Relaxed structures from a DFT study of gaseous GeH; name: germylidyne radical

They can include metastable forms and fragments. An ion may have rearranged or come apart. Learned potentials proposed many of the starting structures.

The neutral form of GeH (1 Ge and 1 H atoms, doublet), relaxed in ωB97X-D3(BJ):
2
pbc="F F F"
Ge -0.601 0.161 0.497
H 0.601 -0.161 -0.497

The cation of GeH (1 Ge and 1 H atoms, charge +1, singlet), relaxed in ωB97X-D3(BJ):
2
pbc="F F F"
Ge -0.605 0.173 0.478
H 0.605 -0.173 -0.478

The anion of GeH (1 Ge and 1 H atoms, charge -1, triplet), relaxed in ωB97X-D3(BJ):
2
pbc="F F F"
Ge -0.634 0.161 0.48
H 0.634 -0.161 -0.48
